Relaxed structures from a DFT study of interstitial O in amorphous In-Ga oxide (In:Ga = 1:5)

They can include metastable forms and reference structures, such as a clean host or a free molecule. Learned potentials proposed many of the starting structures, and made any amorphous part.

A periodic cell (Ga60In12O109), relaxed in r2SCAN:
181
Lattice="12.9771 0 0 0 12.9771 0 0 0 12.9771" pbc="T T T"
Ga 7.892 1.962 0.028
O 6.501 3.249 0.052
Ga 2.639 8.232 0.097
Ga 8.332 9.347 0.133
O 4.199 4.341 0.182
O 11.23 4.835 0.202
Ga 11.602 7.946 0.237
O 12.321 9.837 0.151
O 12.008 2.183 0.302
Ga 12.952 3.821 0.419
O 1.676 3.004 0.547
Ga 4.983 5.949 0.649
In 10.835 11.3 0.558
O 2.149 12.741 0.634
O 8.511 5.73 0.708
O 3.267 6.663 0.837
O 5.02 12.182 0.849
Ga 2.482 4.861 0.946
O 11.523 6.107 0.86
O 9.408 2.644 0.97
O 9.961 8.357 0.965
O 4.053 1.618 1.222
In 7.303 12.073 1.163
Ga 9.674 4.421 1.264
O 7.505 8.113 1.342
O 2.051 9.41 1.443
Ga 5.58 2.589 1.512
O 8.921 10.665 1.548
O 4.826 9.475 1.629
O 6.961 1.234 1.719
Ga 10.915 1.646 1.704
O 12.736 7.878 1.76
Ga 2.527 2.321 1.985
Ga 9.058 7.038 1.984
O 10.764 12.831 2.032
Ga 0.208 9.635 2.099
O 0.044 4.434 2.228
O 5.598 6.393 2.302
Ga 6.002 8.251 2.318
O 0.299 11.516 2.408
Ga 1.822 12.447 2.393
O 3.048 4.022 2.581
Ga 12.875 6.255 2.564
Ga 3.344 9.742 2.689
Ga 4.855 12.428 2.684
O 6.157 3.601 2.92
O 9.749 5.357 2.853
O 11.291 10.198 2.947
O 6.464 11.56 3.015
Ga 9.512 9.758 3.095
O 3.271 11.537 3.15
O 1.761 6.296 3.16
O 1.804 1.15 3.257
O 11.583 2.174 3.321
Ga 11.711 11.975 3.479
O 9.127 8.001 3.608
Ga 5.837 5.202 3.726
O 4.978 0.889 3.774
In 7.048 1.879 3.861
O 8.944 2.616 3.896
O 0.927 9.028 3.958
O 3.638 8.588 4.096
O 6.326 8.573 4.072
In 12.44 3.884 4.193
Ga 2.597 4.905 4.196
O 12.201 6.012 4.325
Ga 2.062 7.631 4.38
O 7.359 5.869 4.579
O 8.801 10.635 4.579
Ga 7.17 11.496 4.705
Ga 10.333 1.754 4.763
In 9.165 4.687 4.769
O 4.362 5.197 4.8
Ga 7.74 7.67 4.846
O 10.745 12.919 4.806
O 1.434 3.581 4.874
O 12.823 11.549 5.048
Ga 1.577 1.726 5.06
O 7.488 0.288 5.18
Ga 0.03 9.771 5.349
Ga 4.99 9.057 5.385
Ga 4.767 1.087 5.578
O 5.827 2.579 5.572
O 10.89 3.478 5.554
O 2.247 6.369 5.738
O 5.864 10.692 5.693
Ga 11.703 6.805 5.928
O 11.598 8.672 5.927
O 0.039 1.322 5.964
O 2.988 1.252 6.104
Ga 11.804 12.502 6.313
O 8.356 3.718 6.399
O 10.108 6.008 6.428
O 8.133 8.474 6.412
O 3.669 9.919 6.54
O 5.472 7.678 6.556
In 9.288 10.126 6.585
O 9.85 1.357 6.73
In 4.28 6.027 6.762
Ga 8.174 0.603 6.887
O 5.017 0.011 7.033
Ga 6.719 3.246 6.999
O 0.9 9.753 7.001
O 10.983 11.006 7.177
Ga 10.033 3.137 7.279
Ga 4.784 11.2 7.286
O 8.152 11.822 7.343
O 12.774 6.401 7.368
Ga 1.528 6.038 7.647
O 5.668 4.596 7.749
Ga 2.499 9.255 7.739
Ga 0.068 1.669 7.798
O 2.954 4.768 7.869
Ga 3.308 0.764 7.976
O 7.265 1.761 8.042
O 2.661 7.441 8.111
In 6.863 8.327 8.117
In 12.086 9.455 8.058
O 12.348 12.946 8.052
O 11.831 2.994 8.193
Ga 9.833 6.078 8.288
O 5.848 10.275 8.507
O 1.742 1.774 8.561
O 8.141 6.669 8.566
O 3.263 12.001 8.623
O 4.486 1.978 8.728
O 9.29 4.041 8.731
O 10.746 7.917 8.769
O 8.491 9.694 8.926
Ga 7.386 11.172 8.885
Ga 4.051 3.75 9
In 6.784 5.407 9.416
O 5.696 7.235 9.504
O 0.364 8.584 9.513
O 2.942 9.465 9.542
O 11.145 5.54 9.635
O 0.955 6.087 9.728
Ga 12.23 7.025 9.747
Ga 11.853 12.4 9.747
Ga 11.857 3.86 9.827
In 6.28 1.389 9.879
Ga 2.083 7.781 10.036
O 11.695 10.561 9.994
O 5.554 3.912 10.22
O 7.349 12.455 10.163
Ga 2.912 11.165 10.25
Ga 1.616 2.124 10.418
In 9.85 9.049 10.4
O 10.324 0.215 10.495
O 12.887 0.915 10.486
Ga 9.023 3.488 10.481
O 2.985 3.573 10.615
O 0.441 3.576 10.757
O 3.228 6.498 10.873
O 10.708 2.977 10.999
Ga 1.818 5.034 11.01
O 8.185 5.069 10.967
O 7.957 2.121 11.057
Ga 4.811 7.436 11.052
O 1.189 11.185 11.051
Ga 0.056 9.636 11.241
Ga 8.857 12.363 11.233
O 2.359 0.754 11.371
O 11.578 8.018 11.35
O 5.05 1.425 11.614
O 8.39 8.115 11.629
O 4.072 11.563 11.617
Ga 11.469 1.351 11.655
Ga 4.95 3.281 11.835
O 1.384 8.345 11.779
O 9.483 10.661 11.86
Ga 7.879 6.436 12.141
O 4.221 8.819 12.133
Ga 0.948 12.699 12.136
O 5.987 6.505 12.211
O 12.088 12.636 12.497
Ga 3.841 0.285 12.596
O 1.104 5.314 12.726
O 6.85 10.492 12.744
Ga 5.012 10.426 12.821
O 8.569 0.184 12.859

A periodic cell (Ga60In12O109), relaxed in HSE06:
181
Lattice="12.9771 0 0 0 12.9771 0 0 0 12.9771" pbc="T T T"
Ga 7.898 1.96 0.029
O 6.503 3.23 0.068
Ga 2.635 8.231 0.095
Ga 8.336 9.347 0.144
O 4.205 4.347 0.159
O 11.232 4.857 0.249
O 12.315 9.843 0.152
O 11.992 2.202 0.291
Ga 11.597 7.954 0.255
Ga 12.949 3.824 0.436
In 10.847 11.307 0.548
O 1.668 2.998 0.558
Ga 4.968 5.956 0.645
O 2.151 12.744 0.637
O 8.517 5.74 0.695
O 3.252 6.653 0.826
O 5.028 12.189 0.843
Ga 2.487 4.838 0.914
O 11.524 6.106 0.877
O 9.406 2.647 0.974
O 9.959 8.358 0.982
O 4.057 1.623 1.218
In 7.306 12.066 1.162
Ga 9.66 4.424 1.268
O 7.508 8.12 1.357
Ga 5.592 2.565 1.527
O 2.057 9.397 1.457
O 8.931 10.672 1.543
O 4.832 9.474 1.632
O 6.97 1.224 1.734
Ga 10.92 1.645 1.696
O 12.737 7.884 1.765
Ga 2.534 2.321 1.984
Ga 9.051 7.039 1.987
O 10.788 12.83 2.021
Ga 0.217 9.63 2.119
O 0.054 4.442 2.232
O 5.593 6.393 2.294
Ga 6.003 8.25 2.324
O 0.312 11.508 2.422
Ga 1.826 12.448 2.391
O 3.048 4.026 2.561
Ga 12.88 6.26 2.569
Ga 3.354 9.747 2.686
Ga 4.862 12.431 2.676
O 6.156 3.588 2.927
O 9.708 5.356 2.855
O 11.292 10.199 2.951
O 6.466 11.561 3.006
Ga 9.516 9.76 3.089
O 3.281 11.541 3.132
O 1.759 6.301 3.179
O 1.817 1.15 3.256
O 11.569 2.192 3.309
Ga 11.717 11.967 3.477
O 9.118 8.011 3.607
Ga 5.849 5.2 3.71
O 4.988 0.882 3.775
In 7.054 1.871 3.869
O 8.934 2.615 3.913
O 0.931 9.019 3.977
O 3.639 8.608 4.101
O 6.316 8.554 4.082
In 12.443 3.884 4.185
Ga 2.602 4.902 4.174
O 12.186 5.996 4.311
Ga 2.08 7.635 4.385
O 7.36 5.871 4.577
O 8.792 10.633 4.575
Ga 7.161 11.49 4.696
Ga 10.334 1.759 4.759
O 1.436 3.581 4.849
In 9.162 4.684 4.774
O 4.369 5.178 4.778
Ga 7.744 7.672 4.847
O 10.767 12.93 4.799
O 12.815 11.53 5.048
Ga 1.587 1.732 5.059
O 7.483 0.275 5.181
Ga 4.988 9.05 5.398
Ga 0.039 9.76 5.37
O 10.894 3.478 5.543
Ga 4.77 1.09 5.573
O 5.848 2.565 5.577
O 2.289 6.381 5.74
O 5.86 10.687 5.686
Ga 11.717 6.776 5.928
O 11.64 8.636 5.948
O 0.062 1.31 5.964
O 3 1.275 6.102
Ga 11.803 12.48 6.306
O 8.362 3.727 6.404
O 10.112 6.006 6.429
O 8.122 8.49 6.411
O 5.457 7.67 6.573
O 3.671 9.916 6.556
In 9.264 10.142 6.581
O 9.834 1.364 6.711
In 4.307 5.993 6.729
Ga 8.169 0.6 6.882
O 5.001 0.005 7.02
Ga 6.732 3.243 7.001
O 0.893 9.776 7.026
O 10.982 10.971 7.15
Ga 10.038 3.135 7.269
O 12.792 6.319 7.334
Ga 4.787 11.198 7.285
O 8.161 11.825 7.358
Ga 1.548 6.048 7.63
O 5.688 4.592 7.745
Ga 0.063 1.653 7.791
Ga 2.492 9.269 7.752
O 2.982 4.791 7.871
Ga 3.317 0.765 7.972
O 7.26 1.753 8.041
O 12.309 12.946 8.041
O 2.626 7.464 8.13
In 6.866 8.323 8.118
In 12.077 9.441 8.063
O 11.827 2.978 8.18
Ga 9.833 6.077 8.285
O 8.135 6.659 8.547
O 5.861 10.274 8.493
O 1.737 1.75 8.553
O 3.276 12.009 8.634
O 4.493 1.98 8.732
O 9.307 4.035 8.727
O 10.748 7.916 8.791
O 8.486 9.689 8.943
Ga 7.39 11.166 8.891
Ga 4.047 3.749 9.008
In 6.772 5.422 9.41
O 5.723 7.255 9.53
O 0.341 8.588 9.531
O 11.144 5.542 9.626
O 2.925 9.476 9.552
O 0.937 6.105 9.742
Ga 11.842 12.402 9.744
Ga 11.844 3.857 9.802
Ga 12.215 7.029 9.794
In 6.286 1.382 9.878
Ga 2.064 7.786 10.037
O 11.693 10.568 9.992
O 5.535 3.943 10.224
O 7.355 12.455 10.16
Ga 2.909 11.172 10.255
Ga 1.61 2.124 10.401
In 9.848 9.053 10.409
O 10.323 0.212 10.511
O 12.877 0.909 10.467
Ga 9.018 3.498 10.472
O 2.958 3.578 10.587
O 0.43 3.57 10.719
O 3.218 6.514 10.871
O 10.701 2.978 10.982
Ga 1.798 5.028 10.99
O 8.169 5.078 10.953
O 7.943 2.141 11.056
Ga 4.801 7.44 11.056
O 1.19 11.192 11.059
Ga 0.056 9.647 11.245
Ga 8.856 12.362 11.238
O 2.343 0.771 11.384
O 11.562 8.018 11.371
O 5.045 1.433 11.598
Ga 11.478 1.363 11.641
O 8.405 8.119 11.644
O 4.066 11.567 11.624
Ga 4.985 3.282 11.841
O 1.379 8.356 11.784
O 9.488 10.668 11.863
Ga 7.872 6.441 12.134
O 4.218 8.823 12.142
Ga 0.951 12.7 12.142
O 5.982 6.522 12.222
O 12.097 12.656 12.504
Ga 3.838 0.29 12.59
O 1.102 5.287 12.711
Ga 5.014 10.43 12.822
O 6.852 10.49 12.756
O 8.542 0.184 12.854

A periodic cell (Ga60In12O109, charge -1, net moment 1 μB), relaxed in r2SCAN:
181
Lattice="12.9771 0 0 0 12.9771 0 0 0 12.9771" pbc="T T T"
O 6.317 3.17 0.041
O 4.106 4.376 0.127
O 11.212 5.405 0.134
Ga 8.317 9.323 0.138
O 11.917 2.549 0.229
Ga 11.418 7.308 0.164
Ga 2.623 8.201 0.153
O 12.432 10.167 0.236
O 9.331 2.923 0.363
Ga 12.78 4.236 0.38
In 10.771 11.371 0.535
O 1.498 3.282 0.564
Ga 4.978 5.902 0.64
O 8.339 5.727 0.712
O 2.334 12.161 0.671
Ga 2.434 4.904 0.925
O 3.279 6.664 0.91
O 9.959 8.131 0.947
O 5.053 12.171 0.924
Ga 9.744 4.519 1.008
O 3.885 1.611 1.127
In 7.309 12.072 1.186
O 0.982 0.802 1.274
O 7.469 8.176 1.4
Ga 12.1 1.198 1.487
Ga 5.469 2.475 1.535
O 8.973 10.608 1.548
O 12.616 7.735 1.587
O 1.955 9.249 1.568
O 6.928 1.226 1.715
O 4.753 9.477 1.695
Ga 2.286 2.264 1.879
Ga 8.93 6.979 2.006
Ga 0.063 9.595 1.955
O 11.015 12.785 2.107
O 12.871 4.771 2.215
O 5.624 6.353 2.284
Ga 5.939 8.237 2.336
O 2.976 3.956 2.546
Ga 1.813 12.483 2.532
O 9.803 5.347 2.725
Ga 3.248 9.73 2.745
O 0.439 11.338 2.733
Ga 4.913 12.289 2.797
O 6.103 3.522 2.901
Ga 0.031 6.505 2.85
O 11.315 10.075 2.987
O 12.008 2.127 3.126
Ga 9.524 9.68 3.114
O 6.577 11.508 3.073
O 3.293 11.502 3.246
O 1.854 6.327 3.302
O 2.076 1.153 3.466
O 9.016 2.609 3.554
O 9.078 7.934 3.627
Ga 11.747 11.842 3.598
Ga 5.86 5.134 3.681
O 5.058 0.818 3.795
In 7.113 1.843 3.834
In 12.502 3.947 4.114
O 6.26 8.456 4.107
O 0.706 8.716 4.112
Ga 10.499 1.744 4.165
Ga 2.657 4.829 4.153
O 3.577 8.628 4.186
O 12.222 6.062 4.481
In 9.218 4.569 4.615
O 7.391 5.756 4.562
Ga 2.09 7.62 4.6
O 8.886 10.559 4.62
O 10.719 0.041 4.745
O 4.389 5.164 4.766
Ga 7.286 11.475 4.805
O 1.433 3.634 4.919
Ga 7.699 7.58 4.857
Ga 1.594 1.77 5.138
O 7.651 0.296 5.153
O 10.927 3.27 5.337
O 12.578 11.487 5.265
Ga 4.974 9.048 5.418
Ga 12.87 9.708 5.4
O 5.889 2.567 5.537
Ga 4.761 1.126 5.575
O 5.844 10.694 5.641
O 2.339 6.338 5.89
O 11.339 8.733 5.915
Ga 11.592 6.891 6.006
O 0.09 1.301 6.051
O 3.033 1.409 6.206
O 8.499 3.391 6.199
O 10.096 5.863 6.383
O 8.098 8.392 6.41
Ga 11.538 12.676 6.445
O 5.443 7.666 6.591
In 9.454 9.882 6.587
O 3.652 9.961 6.571
In 4.399 5.913 6.742
Ga 8.308 0.501 6.891
O 4.992 0.015 7.026
Ga 6.845 3.171 6.961
O 0.847 9.708 7.02
O 10.056 1.06 7.088
Ga 10.152 2.918 7.148
Ga 4.831 11.208 7.249
O 8.079 11.681 7.179
O 12.817 6.618 7.382
O 10.819 11.146 7.353
O 5.893 4.605 7.637
Ga 1.612 6.12 7.695
Ga 2.486 9.33 7.789
Ga 0.136 1.639 7.872
O 3.038 4.805 7.94
Ga 3.314 0.798 8.015
O 7.305 1.659 7.983
O 11.902 3.047 8.085
In 6.858 8.323 8.132
O 12.45 12.898 8.148
Ga 9.642 5.751 8.188
O 2.662 7.544 8.21
In 12.164 9.862 8.271
O 5.843 10.275 8.489
O 9.25 3.903 8.591
O 8.122 6.63 8.553
O 1.777 1.815 8.695
O 4.53 2.013 8.707
O 10.823 8.235 8.698
O 3.224 12.081 8.711
Ga 7.426 11.134 8.804
O 8.462 9.634 8.961
Ga 3.921 3.695 9.101
Ga 12.258 7.09 9.238
In 6.689 5.425 9.421
O 11.101 5.636 9.414
O 5.675 7.274 9.527
O 0.943 6.109 9.622
O 0.339 8.662 9.588
O 2.893 9.573 9.595
Ga 11.86 3.972 9.698
In 6.268 1.317 9.809
Ga 11.859 12.545 9.864
Ga 2.04 7.887 10.085
O 7.384 12.425 10.08
O 5.405 4.023 10.233
O 11.682 10.716 10.182
Ga 2.814 11.252 10.322
Ga 8.95 3.472 10.428
In 9.874 9.028 10.432
O 12.796 1.104 10.52
O 10.301 0.315 10.598
Ga 1.503 2.145 10.564
O 2.904 3.558 10.71
O 0.394 3.708 10.702
O 10.679 3.122 10.826
O 8.161 5.082 10.894
O 3.164 6.559 10.897
O 7.84 2.136 10.962
Ga 1.758 5.11 10.991
Ga 4.769 7.458 11.068
O 1.101 11.294 11.128
Ga 8.828 12.386 11.231
Ga 12.951 9.625 11.415
O 4.966 1.391 11.506
O 11.564 8.121 11.489
O 8.365 8.112 11.631
O 2.236 0.838 11.658
Ga 11.364 1.606 11.67
O 4.054 11.572 11.664
Ga 4.835 3.248 11.818
O 1.405 8.441 11.832
O 9.451 10.684 11.871
Ga 7.836 6.426 12.107
O 5.949 6.514 12.2
O 4.209 8.822 12.192
Ga 0.913 12.691 12.386
Ga 3.879 0.277 12.616
O 1.07 5.552 12.672
O 12.016 12.95 12.686
O 8.471 0.203 12.837
O 6.832 10.475 12.786
Ga 4.994 10.423 12.878
Ga 7.825 2.03 12.957

A periodic cell (Ga60In12O109, charge -1, net moment 1 μB), relaxed in HSE06:
181
Lattice="12.9771 0 0 0 12.9771 0 0 0 12.9771" pbc="T T T"
O 6.313 3.151 0.049
O 4.112 4.384 0.094
O 11.91 2.562 0.232
O 11.212 5.425 0.162
Ga 11.407 7.328 0.2
Ga 2.619 8.207 0.16
Ga 8.312 9.325 0.159
O 12.439 10.198 0.261
O 9.315 2.94 0.358
Ga 12.777 4.241 0.39
In 10.774 11.38 0.538
O 1.488 3.271 0.558
Ga 4.959 5.91 0.634
O 8.342 5.741 0.703
O 2.316 12.178 0.681
Ga 2.435 4.881 0.88
O 3.258 6.653 0.896
O 5.051 12.173 0.919
Ga 9.737 4.53 1.003
O 9.957 8.139 1.003
O 3.891 1.61 1.115
In 7.303 12.071 1.178
O 0.98 0.784 1.284
O 7.468 8.181 1.422
Ga 12.104 1.2 1.482
Ga 5.476 2.455 1.542
O 8.978 10.614 1.542
O 12.622 7.745 1.609
O 1.957 9.246 1.584
O 6.928 1.213 1.729
O 4.75 9.468 1.699
Ga 2.286 2.254 1.859
Ga 8.917 6.971 2.021
Ga 0.065 9.607 1.963
O 11.035 12.777 2.111
O 12.891 4.779 2.217
O 5.615 6.349 2.275
Ga 5.934 8.233 2.345
O 2.981 3.954 2.508
Ga 1.805 12.486 2.553
O 9.77 5.333 2.728
Ga 3.253 9.731 2.752
O 0.451 11.329 2.772
Ga 4.914 12.291 2.787
O 6.099 3.504 2.905
Ga 0.052 6.507 2.857
O 11.318 10.074 2.99
O 11.995 2.143 3.112
Ga 9.535 9.659 3.091
O 6.574 11.507 3.056
O 3.297 11.505 3.231
O 1.864 6.334 3.327
O 2.081 1.162 3.458
O 9.005 2.592 3.583
O 9.069 7.93 3.637
Ga 11.747 11.834 3.605
Ga 5.871 5.126 3.661
O 5.06 0.805 3.8
In 7.113 1.822 3.833
In 12.508 3.945 4.105
Ga 2.671 4.818 4.108
O 6.249 8.424 4.117
Ga 10.508 1.747 4.165
O 3.578 8.64 4.197
O 0.718 8.707 4.168
O 12.22 6.05 4.468
In 9.214 4.556 4.613
O 7.392 5.75 4.555
Ga 2.106 7.62 4.623
O 8.887 10.547 4.597
O 10.73 0.047 4.743
O 4.394 5.142 4.74
Ga 7.288 11.457 4.778
O 1.444 3.642 4.886
Ga 7.7 7.573 4.867
Ga 1.619 1.786 5.132
O 7.638 0.271 5.152
O 10.931 3.275 5.325
O 12.553 11.476 5.279
Ga 4.974 9.024 5.431
Ga 12.874 9.708 5.437
O 5.912 2.545 5.537
Ga 4.769 1.121 5.577
O 5.852 10.673 5.621
O 2.385 6.36 5.915
O 11.338 8.723 5.913
O 0.119 1.313 6.034
Ga 11.596 6.884 5.988
O 3.05 1.426 6.206
O 8.511 3.409 6.211
O 10.1 5.865 6.371
O 8.093 8.409 6.41
Ga 11.514 12.659 6.45
In 9.47 9.874 6.545
O 5.442 7.648 6.607
O 3.662 9.957 6.586
In 4.429 5.876 6.706
Ga 8.296 0.477 6.886
Ga 6.859 3.16 6.957
O 4.973 12.976 7.019
O 10.036 1.053 7.067
Ga 10.152 2.906 7.141
O 0.833 9.748 7.063
Ga 4.869 11.193 7.217
O 8.092 11.662 7.19
O 12.839 6.628 7.348
O 10.813 11.123 7.354
O 5.91 4.591 7.629
Ga 1.645 6.142 7.696
Ga 0.139 1.644 7.843
Ga 2.482 9.368 7.81
O 3.075 4.827 7.942
Ga 3.313 0.795 8.015
O 7.299 1.643 7.972
O 11.892 3.035 8.072
In 6.869 8.318 8.138
O 12.411 12.928 8.14
Ga 9.634 5.733 8.167
O 2.631 7.589 8.236
In 12.155 9.868 8.307
O 8.109 6.605 8.516
O 5.859 10.273 8.472
O 9.26 3.894 8.592
O 1.767 1.81 8.683
O 4.532 2.007 8.71
O 10.827 8.248 8.722
O 3.186 12.101 8.73
Ga 7.442 11.118 8.814
O 8.444 9.611 9.014
Ga 3.925 3.69 9.098
Ga 12.269 7.079 9.172
In 6.679 5.431 9.409
O 11.107 5.635 9.376
O 0.939 6.091 9.588
O 5.705 7.285 9.554
O 0.313 8.643 9.615
O 2.868 9.6 9.615
Ga 11.852 3.97 9.676
In 6.277 1.311 9.802
Ga 11.843 12.567 9.858
Ga 2.025 7.911 10.095
O 7.397 12.429 10.069
O 5.399 4.038 10.227
O 11.696 10.744 10.186
Ga 2.803 11.276 10.337
Ga 8.948 3.488 10.427
O 12.805 1.084 10.546
Ga 1.506 2.144 10.547
In 9.877 9.029 10.455
O 10.299 0.333 10.608
O 2.892 3.564 10.685
O 0.389 3.696 10.664
O 10.678 3.133 10.819
O 8.148 5.099 10.88
O 3.148 6.579 10.889
O 7.827 2.16 10.95
Ga 1.743 5.105 10.96
Ga 4.756 7.462 11.068
O 1.101 11.297 11.16
Ga 8.831 12.394 11.232
Ga 12.944 9.633 11.443
O 4.971 1.4 11.487
O 11.538 8.184 11.555
O 2.236 0.848 11.662
Ga 11.37 1.624 11.671
O 8.389 8.113 11.667
O 4.054 11.581 11.67
Ga 4.858 3.25 11.809
O 1.398 8.451 11.847
O 9.459 10.707 11.877
Ga 7.822 6.432 12.105
O 5.939 6.531 12.209
O 4.204 8.825 12.199
Ga 0.893 12.717 12.373
Ga 3.887 0.288 12.598
O 1.066 5.527 12.645
O 12.001 12.972 12.7
O 8.433 0.212 12.825
O 6.829 10.472 12.799
Ga 7.825 2.035 12.946
Ga 4.992 10.426 12.876

A periodic cell (Ga60In12O109, charge -2), relaxed in r2SCAN:
181
Lattice="12.9771 0 0 0 12.9771 0 0 0 12.9771" pbc="T T T"
Ga 7.812 2.039 0.005
O 6.314 3.168 0.063
O 11.216 5.379 0.117
Ga 11.415 7.282 0.124
Ga 8.322 9.338 0.121
O 11.909 2.52 0.175
O 4.127 4.347 0.184
Ga 2.631 8.184 0.153
O 12.443 10.046 0.233
Ga 12.798 4.232 0.308
O 9.336 2.906 0.39
O 1.504 3.273 0.512
In 10.832 11.317 0.464
Ga 4.997 5.894 0.641
O 8.347 5.731 0.675
O 2.515 12.025 0.682
Ga 2.438 4.881 0.945
O 3.301 6.645 0.896
O 9.958 8.114 0.894
O 5.122 12.176 0.944
Ga 9.742 4.52 0.999
O 3.849 1.595 1.175
In 7.326 12.061 1.21
O 0.887 0.808 1.306
O 7.464 8.167 1.366
Ga 12.107 1.296 1.528
Ga 5.436 2.464 1.549
O 8.996 10.607 1.546
O 12.59 7.688 1.576
O 1.952 9.142 1.608
O 4.754 9.483 1.694
O 6.914 1.237 1.75
Ga 2.204 2.222 1.886
O 11.091 12.786 1.944
Ga 8.928 6.99 1.979
Ga 0.076 9.533 1.967
O 12.853 4.708 2.18
O 5.637 6.357 2.286
Ga 5.946 8.249 2.324
Ga 1.861 12.456 2.422
O 2.879 3.907 2.581
O 0.477 11.298 2.637
O 9.778 5.35 2.717
Ga 3.243 9.728 2.74
Ga 0.028 6.44 2.797
Ga 4.93 12.253 2.823
O 6.056 3.519 2.919
O 11.317 10.084 2.927
O 11.919 2.172 3.138
Ga 9.53 9.709 3.141
O 6.614 11.515 3.115
O 1.836 6.272 3.291
O 3.311 11.479 3.287
O 1.965 1.098 3.519
Ga 11.807 11.843 3.481
O 8.955 2.641 3.559
O 9.065 7.945 3.597
Ga 5.837 5.138 3.687
O 5.036 0.792 3.823
In 7.061 1.831 3.858
In 12.482 3.945 4.115
O 6.258 8.471 4.098
O 0.701 8.706 4.123
Ga 10.418 1.766 4.168
Ga 2.602 4.765 4.211
O 3.571 8.602 4.182
O 12.211 6.036 4.436
O 10.743 0.044 4.607
In 9.187 4.579 4.621
O 7.367 5.767 4.572
Ga 2.078 7.588 4.565
O 8.916 10.539 4.67
O 4.36 5.13 4.766
Ga 7.701 7.599 4.844
Ga 7.326 11.464 4.862
O 1.363 3.536 4.98
O 7.699 0.304 5.16
Ga 1.47 1.648 5.234
O 12.626 11.498 5.156
O 10.919 3.255 5.354
Ga 4.963 9.065 5.41
Ga 12.841 9.713 5.403
Ga 4.705 1.115 5.593
O 5.853 2.55 5.566
O 11.288 8.716 5.743
O 5.854 10.696 5.664
O 2.309 6.271 5.849
Ga 11.58 6.907 5.933
O 2.973 1.36 6.243
O 8.499 3.367 6.204
O 0.041 1.086 6.327
O 10.076 5.882 6.32
Ga 11.572 12.707 6.3
O 8.099 8.398 6.402
O 5.427 7.668 6.579
O 3.648 9.986 6.552
In 4.392 5.907 6.731
In 9.554 9.795 6.66
Ga 8.334 0.491 6.907
O 5.015 0.034 7.041
O 10.107 1.03 7.037
Ga 6.843 3.15 6.969
O 0.825 9.763 7.011
Ga 10.19 2.892 7.157
O 10.887 11.208 7.202
O 8.101 11.677 7.179
O 12.824 6.677 7.299
Ga 4.81 11.232 7.27
O 5.901 4.606 7.626
Ga 1.6 6.128 7.672
Ga 2.468 9.355 7.754
O 7.332 1.654 8.005
O 3.036 4.817 7.951
Ga 3.277 0.813 8.063
Ga 9.608 5.739 8.12
O 2.66 7.562 8.135
In 6.846 8.345 8.11
O 11.888 2.966 8.155
Ga 0.028 1.394 8.255
In 12.307 10.272 8.392
O 8.107 6.634 8.515
O 5.843 10.289 8.492
O 9.251 3.911 8.563
O 10.888 8.486 8.58
O 12.609 12.552 8.566
O 4.524 2.028 8.719
O 3.251 12.065 8.687
O 1.776 1.794 8.789
Ga 7.43 11.144 8.797
O 8.463 9.64 8.948
Ga 3.888 3.699 9.13
Ga 12.242 7.244 9.097
O 11.114 5.734 9.277
In 6.654 5.452 9.405
O 5.676 7.309 9.527
O 0.371 8.751 9.546
O 0.927 6.184 9.577
O 2.931 9.573 9.56
Ga 11.862 4.066 9.668
In 6.253 1.308 9.829
Ga 2.047 7.913 10.036
O 7.413 12.444 10.067
O 5.377 4.051 10.25
Ga 2.853 11.251 10.317
O 12.736 1.369 10.412
Ga 8.907 3.514 10.395
In 9.915 9.068 10.401
O 11.63 10.626 10.381
Ga 12.101 12.465 10.4
O 10.338 0.36 10.678
Ga 1.501 2.209 10.673
O 2.877 3.608 10.741
O 10.643 3.304 10.84
O 0.36 3.84 10.756
O 3.172 6.578 10.849
O 8.127 5.12 10.865
O 7.832 2.167 10.958
Ga 1.735 5.197 10.988
Ga 4.768 7.488 11.069
O 1.117 11.32 11.087
Ga 8.838 12.434 11.244
O 11.574 8.035 11.425
Ga 12.955 9.555 11.421
O 4.947 1.396 11.531
Ga 11.288 1.745 11.595
O 8.38 8.14 11.594
O 4.167 11.599 11.576
O 2.219 0.846 11.704
Ga 4.835 3.246 11.835
O 1.433 8.421 11.808
O 9.422 10.713 11.879
Ga 7.838 6.465 12.086
O 5.945 6.526 12.192
O 4.2 8.838 12.196
O 12.173 12.739 12.374
Ga 1.087 12.599 12.588
Ga 3.867 0.223 12.669
O 1.092 5.596 12.704
O 8.408 0.227 12.838
O 6.83 10.466 12.797
Ga 4.988 10.456 12.872
